Relaxed structures from a DFT study of SiH3(NMe2) adsorbed on bare Ir(111)

They can include metastable forms and reference structures, such as a clean host or a free molecule. Learned potentials proposed many of the starting structures, and made any amorphous part.

A slab (C2H9Ir64NSi), relaxed in r2SCAN+rVV10 with the first 32 atoms held:
77
Lattice="10.8437 0 0 -5.4218 9.3909 0 0 0 28" pbc="T T F"
Ir 0 1.565 5
Ir 2.711 1.565 5
Ir 5.422 1.565 5
Ir 8.133 1.565 5
Ir -1.355 3.913 5
Ir 1.355 3.913 5
Ir 4.066 3.913 5
Ir 6.777 3.913 5
Ir -2.711 6.261 5
Ir 0 6.261 5
Ir 2.711 6.261 5
Ir 5.422 6.261 5
Ir -4.066 8.608 5
Ir -1.355 8.608 5
Ir 1.355 8.608 5
Ir 4.066 8.608 5
Ir 1.355 0.783 7.213
Ir 4.066 0.783 7.213
Ir 6.777 0.783 7.213
Ir 9.488 0.783 7.213
Ir 0 3.13 7.213
Ir 2.711 3.13 7.213
Ir 5.422 3.13 7.213
Ir 8.133 3.13 7.213
Ir -1.355 5.478 7.213
Ir 1.355 5.478 7.213
Ir 4.066 5.478 7.213
Ir 6.777 5.478 7.213
Ir -2.711 7.826 7.213
Ir 0 7.826 7.213
Ir 2.711 7.826 7.213
Ir 5.422 7.826 7.213
Ir 1.368 2.339 9.385
Ir 4.073 2.341 9.382
Ir 6.783 2.348 9.389
Ir -1.347 2.35 9.385
Ir -2.705 4.694 9.387
Ir -0.003 4.707 9.39
Ir 2.718 4.693 9.381
Ir 5.434 4.697 9.384
Ir -4.045 7.043 9.418
Ir -1.364 7.047 9.427
Ir 1.345 7.044 9.388
Ir 4.082 7.037 9.387
Ir -5.393 9.376 9.415
Ir -2.698 9.375 9.425
Ir 0 9.384 9.39
Ir 2.712 9.386 9.386
Ir 2.709 1.614 11.549
Ir 5.436 1.596 11.55
Ir 5.365 6.257 11.546
Ir -0.008 1.581 11.555
Ir 8.14 1.562 11.558
Ir -1.325 3.889 11.553
Ir 1.36 3.921 11.555
Ir 4.061 3.916 11.56
Ir 6.77 3.89 11.588
Ir 0.043 6.241 11.572
Ir 2.706 6.261 11.556
Ir 1.386 8.612 11.555
Ir 4.05 8.614 11.553
Ir -2.712 6.223 11.703
Ir -4.12 8.645 11.679
Ir -1.307 8.656 11.764
H 7.516 5.077 12.812
H -0.836 9.163 13.203
Si -2.371 7.582 13.513
N -3.904 8.506 13.858
H 2.485 0.986 14.098
H 5.782 6.744 14.093
H 0.757 0.978 14.488
C 5.892 7.731 14.55
H 4.936 8.255 14.47
C 1.684 0.403 14.558
H -1.788 7.249 14.842
H 1.924 0.22 15.611
H 6.159 7.614 15.606

A slab (C2H9Ir64NSi), relaxed in r2SCAN+rVV10 with the first 32 atoms held:
77
Lattice="10.8437 0 0 -5.4218 9.3909 0 0 0 28" pbc="T T F"
Ir 0 1.565 5
Ir 2.711 1.565 5
Ir 5.422 1.565 5
Ir 8.133 1.565 5
Ir -1.355 3.913 5
Ir 1.355 3.913 5
Ir 4.066 3.913 5
Ir 6.777 3.913 5
Ir -2.711 6.261 5
Ir 0 6.261 5
Ir 2.711 6.261 5
Ir 5.422 6.261 5
Ir -4.066 8.608 5
Ir -1.355 8.608 5
Ir 1.355 8.608 5
Ir 4.066 8.608 5
Ir 1.355 0.783 7.213
Ir 4.066 0.783 7.213
Ir 6.777 0.783 7.213
Ir 9.488 0.783 7.213
Ir 0 3.13 7.213
Ir 2.711 3.13 7.213
Ir 5.422 3.13 7.213
Ir 8.133 3.13 7.213
Ir -1.355 5.478 7.213
Ir 1.355 5.478 7.213
Ir 4.066 5.478 7.213
Ir 6.777 5.478 7.213
Ir -2.711 7.826 7.213
Ir 0 7.826 7.213
Ir 2.711 7.826 7.213
Ir 5.422 7.826 7.213
Ir -1.354 2.348 9.388
Ir 4.077 2.349 9.393
Ir 6.785 2.339 9.382
Ir 1.364 2.36 9.385
Ir -2.699 4.694 9.382
Ir 0.017 4.711 9.402
Ir 2.709 4.714 9.404
Ir 5.424 4.694 9.38
Ir -4.061 7.034 9.394
Ir -1.33 7.041 9.4
Ir 1.359 7.042 9.428
Ir 4.051 7.037 9.401
Ir -2.693 9.382 9.384
Ir 0.016 9.37 9.403
Ir 2.706 9.368 9.403
Ir 5.416 9.379 9.384
Ir 0.009 1.561 11.559
Ir 2.704 1.562 11.559
Ir 5.409 1.594 11.556
Ir 8.156 1.589 11.553
Ir -1.362 3.881 11.553
Ir 1.36 3.868 11.559
Ir 4.088 3.88 11.557
Ir 6.784 3.909 11.557
Ir -2.744 6.258 11.554
Ir 5.463 6.258 11.557
Ir -4.066 8.617 11.558
Ir -1.4 8.636 11.56
Ir 4.11 8.63 11.556
Ir -0.091 6.209 11.718
Ir 2.814 6.2 11.747
Ir 1.353 8.713 11.739
H -0.619 5.949 13.201
H 3.362 6.035 13.237
H 1.444 9.284 13.226
Si 1.368 7.038 13.319
N 1.346 7.05 14.999
H 0.04 8.699 15.058
H 2.545 5.334 15.205
C 0.468 7.953 15.729
C 1.929 5.997 15.814
H -0.355 7.402 16.198
H 1.147 5.394 16.291
H 1.028 8.475 16.511
H 2.559 6.43 16.598

A slab (C2H9Ir64NSi), relaxed in r2SCAN+rVV10 with the first 32 atoms held:
77
Lattice="10.8437 0 0 -5.4218 9.3909 0 0 0 28" pbc="T T F"
Ir 0 1.565 5
Ir 2.711 1.565 5
Ir 5.422 1.565 5
Ir 8.133 1.565 5
Ir -1.355 3.913 5
Ir 1.355 3.913 5
Ir 4.066 3.913 5
Ir 6.777 3.913 5
Ir -2.711 6.261 5
Ir 0 6.261 5
Ir 2.711 6.261 5
Ir 5.422 6.261 5
Ir -4.066 8.608 5
Ir -1.355 8.608 5
Ir 1.355 8.608 5
Ir 4.066 8.608 5
Ir 1.355 0.783 7.213
Ir 4.066 0.783 7.213
Ir 6.777 0.783 7.213
Ir 9.488 0.783 7.213
Ir 0 3.13 7.213
Ir 2.711 3.13 7.213
Ir 5.422 3.13 7.213
Ir 8.133 3.13 7.213
Ir -1.355 5.478 7.213
Ir 1.355 5.478 7.213
Ir 4.066 5.478 7.213
Ir 6.777 5.478 7.213
Ir -2.711 7.826 7.213
Ir 0 7.826 7.213
Ir 2.711 7.826 7.213
Ir 5.422 7.826 7.213
Ir 8.138 0 9.386
Ir 1.36 2.344 9.381
Ir 4.077 2.347 9.38
Ir -1.358 2.355 9.388
Ir 6.784 2.352 9.389
Ir -0.01 4.692 9.389
Ir 2.725 4.689 9.384
Ir 5.441 4.691 9.423
Ir 8.126 4.696 9.423
Ir -4.056 7.024 9.418
Ir -1.349 7.036 9.385
Ir 1.355 7.034 9.384
Ir 4.093 7.026 9.415
Ir -5.411 9.38 9.385
Ir -2.708 9.379 9.384
Ir 0.004 9.385 9.39
Ir 4.025 3.888 11.549
Ir 5.408 1.543 11.551
Ir 8.148 1.538 11.556
Ir 0.001 1.565 11.556
Ir 2.709 1.563 11.557
Ir -1.316 3.875 11.57
Ir 1.353 3.906 11.554
Ir 0.04 6.249 11.585
Ir 2.691 6.259 11.553
Ir -1.351 8.637 11.579
Ir 1.367 8.61 11.556
Ir 4.055 8.62 11.553
Ir -4.077 8.65 11.551
Ir -2.696 6.279 11.68
Ir 5.364 6.29 11.675
Ir 6.763 3.847 11.774
H -1.394 7.005 12.642
H 6.588 3.197 13.22
Si 7.148 5.334 13.509
N 5.577 6.184 13.858
H 4.446 4.408 14.098
H -4.31 8.061 14.094
H 3.581 5.907 14.48
C 5.724 7.481 14.546
H 4.797 8.054 14.453
C 4.545 5.396 14.556
H 7.741 5.004 14.835
H 4.819 5.283 15.611
H 5.946 7.31 15.605

A slab (C2H9Ir64NSi), relaxed in r2SCAN+rVV10 with the first 32 atoms held:
77
Lattice="10.8437 0 0 -5.4218 9.3909 0 0 0 28" pbc="T T F"
Ir 0 1.565 5
Ir 2.711 1.565 5
Ir 5.422 1.565 5
Ir 8.133 1.565 5
Ir -1.355 3.913 5
Ir 1.355 3.913 5
Ir 4.066 3.913 5
Ir 6.777 3.913 5
Ir -2.711 6.261 5
Ir 0 6.261 5
Ir 2.711 6.261 5
Ir 5.422 6.261 5
Ir -4.066 8.608 5
Ir -1.355 8.608 5
Ir 1.355 8.608 5
Ir 4.066 8.608 5
Ir 1.355 0.783 7.213
Ir 4.066 0.783 7.213
Ir 6.777 0.783 7.213
Ir 9.488 0.783 7.213
Ir 0 3.13 7.213
Ir 2.711 3.13 7.213
Ir 5.422 3.13 7.213
Ir 8.133 3.13 7.213
Ir -1.355 5.478 7.213
Ir 1.355 5.478 7.213
Ir 4.066 5.478 7.213
Ir 6.777 5.478 7.213
Ir -2.711 7.826 7.213
Ir 0 7.826 7.213
Ir 2.711 7.826 7.213
Ir 5.422 7.826 7.213
Ir 6.785 2.343 9.383
Ir -1.354 2.351 9.386
Ir 1.363 2.36 9.385
Ir 4.078 2.352 9.391
Ir -2.699 4.696 9.39
Ir 0.016 4.705 9.396
Ir 2.712 4.707 9.394
Ir 5.426 4.695 9.387
Ir -1.336 7.042 9.398
Ir 1.36 7.039 9.424
Ir 4.06 7.042 9.39
Ir 6.782 7.032 9.393
Ir -2.693 9.382 9.386
Ir 0.018 9.371 9.407
Ir 2.707 9.372 9.403
Ir 5.417 9.381 9.386
Ir 0.007 1.565 11.558
Ir 2.705 1.565 11.557
Ir 5.411 1.598 11.557
Ir 8.152 1.59 11.553
Ir -1.353 3.872 11.582
Ir 1.361 3.867 11.558
Ir 4.078 3.88 11.581
Ir 6.784 3.899 11.558
Ir -2.755 6.278 11.583
Ir 5.46 6.273 11.584
Ir -4.068 8.622 11.557
Ir -1.398 8.643 11.561
Ir 4.105 8.64 11.56
Ir -0.044 6.24 11.669
Ir 2.759 6.244 11.664
Ir 1.359 8.7 11.747
H -1.349 5.51 12.65
H 4.04 5.507 12.666
H 1.301 9.237 13.244
Si 1.337 6.97 13.333
N 1.373 6.976 15.012
H 3.111 8.153 15.051
H -0.332 5.773 15.204
C 2.432 7.652 15.744
C 0.417 6.254 15.833
H 3.013 6.936 16.334
H 0.92 5.482 16.427
H 2.012 8.404 16.419
H -0.094 6.94 16.517

A slab (C2H9Ir64NSi), relaxed in rev-vdW-DF2 with the first 32 atoms held:
77
Lattice="10.9141 0 0 -5.4571 9.4519 0 0 0 28.182" pbc="T T F"
Ir 0 1.575 5.033
Ir 2.729 1.575 5.033
Ir 5.457 1.575 5.033
Ir 8.186 1.575 5.033
Ir -1.364 3.938 5.033
Ir 1.364 3.938 5.033
Ir 4.092 3.938 5.033
Ir 6.821 3.938 5.033
Ir -2.729 6.302 5.033
Ir 0 6.302 5.033
Ir 2.729 6.302 5.033
Ir 5.457 6.302 5.033
Ir -4.092 8.664 5.033
Ir -1.364 8.664 5.033
Ir 1.364 8.664 5.033
Ir 4.092 8.664 5.033
Ir 1.364 0.788 7.26
Ir 4.092 0.788 7.26
Ir 6.821 0.788 7.26
Ir 9.55 0.788 7.26
Ir 0 3.15 7.26
Ir 2.729 3.15 7.26
Ir 5.457 3.15 7.26
Ir 8.186 3.15 7.26
Ir -1.364 5.514 7.26
Ir 1.364 5.514 7.26
Ir 4.092 5.514 7.26
Ir 6.821 5.514 7.26
Ir -2.729 7.877 7.26
Ir 0 7.877 7.26
Ir 2.729 7.877 7.26
Ir 5.457 7.877 7.26
Ir -1.361 2.366 9.45
Ir 1.374 2.373 9.445
Ir 6.831 2.358 9.444
Ir 5.462 4.726 9.442
Ir -2.711 9.445 9.445
Ir 5.453 9.443 9.446
Ir 4.104 2.365 9.451
Ir -2.716 4.726 9.452
Ir 0.018 4.733 9.455
Ir 2.73 4.744 9.465
Ir -4.088 7.08 9.453
Ir -1.345 7.09 9.454
Ir 1.365 7.086 9.483
Ir 4.077 7.084 9.465
Ir 0.019 9.434 9.467
Ir 2.724 9.431 9.468
Ir 0.012 1.575 11.634
Ir 2.727 1.574 11.635
Ir 5.447 1.607 11.631
Ir 8.212 1.606 11.63
Ir 1.381 3.895 11.635
Ir 4.116 3.91 11.632
Ir 6.821 3.931 11.634
Ir 5.501 6.302 11.635
Ir -4.088 8.676 11.633
Ir -1.402 8.698 11.637
Ir 4.138 8.69 11.634
Ir -1.357 3.897 11.659
Ir -2.763 6.319 11.656
Ir -0.039 6.277 11.71
Ir 2.83 6.247 11.824
Ir 1.368 8.77 11.82
H -1.37 5.51 12.721
H 3.431 6.072 13.305
H 1.476 9.38 13.304
Si 1.324 7.061 13.403
N 1.311 7.048 15.097
H 2.337 5.205 15.212
H 0.173 8.822 15.218
C 1.826 5.923 15.868
C 0.559 8.029 15.872
H 1.006 5.393 16.385
H -0.299 7.554 16.382
H 2.546 6.275 16.626
H 1.206 8.492 16.636

A slab (C2H9Ir64NSi), relaxed in vdW-DF2 with the first 32 atoms held:
77
Lattice="11.2731 0 0 -5.6365 9.7628 0 0 0 29.1088" pbc="T T F"
Ir 0 1.627 5.198
Ir 2.818 1.627 5.198
Ir 5.637 1.627 5.198
Ir 8.455 1.627 5.198
Ir -1.409 4.068 5.198
Ir 1.409 4.068 5.198
Ir 4.227 4.068 5.198
Ir 7.045 4.068 5.198
Ir -2.818 6.509 5.198
Ir 0 6.509 5.198
Ir 2.818 6.509 5.198
Ir 5.637 6.509 5.198
Ir -4.227 8.949 5.198
Ir -1.409 8.949 5.198
Ir 1.409 8.949 5.198
Ir 4.227 8.949 5.198
Ir 1.409 0.814 7.499
Ir 4.227 0.814 7.499
Ir 7.045 0.814 7.499
Ir 9.864 0.814 7.499
Ir 0 3.254 7.499
Ir 2.818 3.254 7.499
Ir 5.637 3.254 7.499
Ir 8.455 3.254 7.499
Ir -1.409 5.695 7.499
Ir 1.409 5.695 7.499
Ir 4.227 5.695 7.499
Ir 7.045 5.695 7.499
Ir -2.818 8.136 7.499
Ir 0 8.136 7.499
Ir 2.818 8.136 7.499
Ir 5.637 8.136 7.499
Ir 7.055 2.434 9.747
Ir 1.418 2.456 9.747
Ir 5.638 4.885 9.745
Ir -2.799 9.756 9.746
Ir -1.409 2.446 9.755
Ir 4.238 2.445 9.756
Ir -2.805 4.884 9.757
Ir 0.022 4.894 9.762
Ir 2.817 4.911 9.776
Ir -1.385 7.325 9.761
Ir 1.407 7.321 9.795
Ir 4.2 7.317 9.777
Ir 7.049 7.313 9.758
Ir 0.023 9.74 9.777
Ir 2.807 9.734 9.78
Ir 5.626 9.753 9.751
Ir 0.013 1.627 12.012
Ir 2.813 1.627 12.011
Ir 5.622 1.665 12.007
Ir 8.485 1.662 12.005
Ir -1.398 4.015 12.045
Ir 1.429 4.017 12.012
Ir 4.251 4.035 12.009
Ir 7.042 4.06 12.011
Ir -2.863 6.539 12.04
Ir 5.688 6.513 12.012
Ir -4.224 8.964 12.011
Ir -1.456 8.993 12.016
Ir 4.275 8.979 12.014
Ir -0.035 6.489 12.103
Ir 2.943 6.442 12.293
Ir 1.408 9.079 12.29
H -1.426 5.685 13.06
H 3.546 6.254 13.774
Si 1.348 7.279 13.827
H 1.491 9.706 13.77
N 1.278 7.243 15.533
H 2.353 5.421 15.7
H 0.123 9.017 15.672
C 1.764 6.093 16.324
C 0.461 8.2 16.309
H 0.924 5.529 16.746
H -0.42 7.704 16.735
H 2.394 6.447 17.146
H 1.054 8.62 17.128
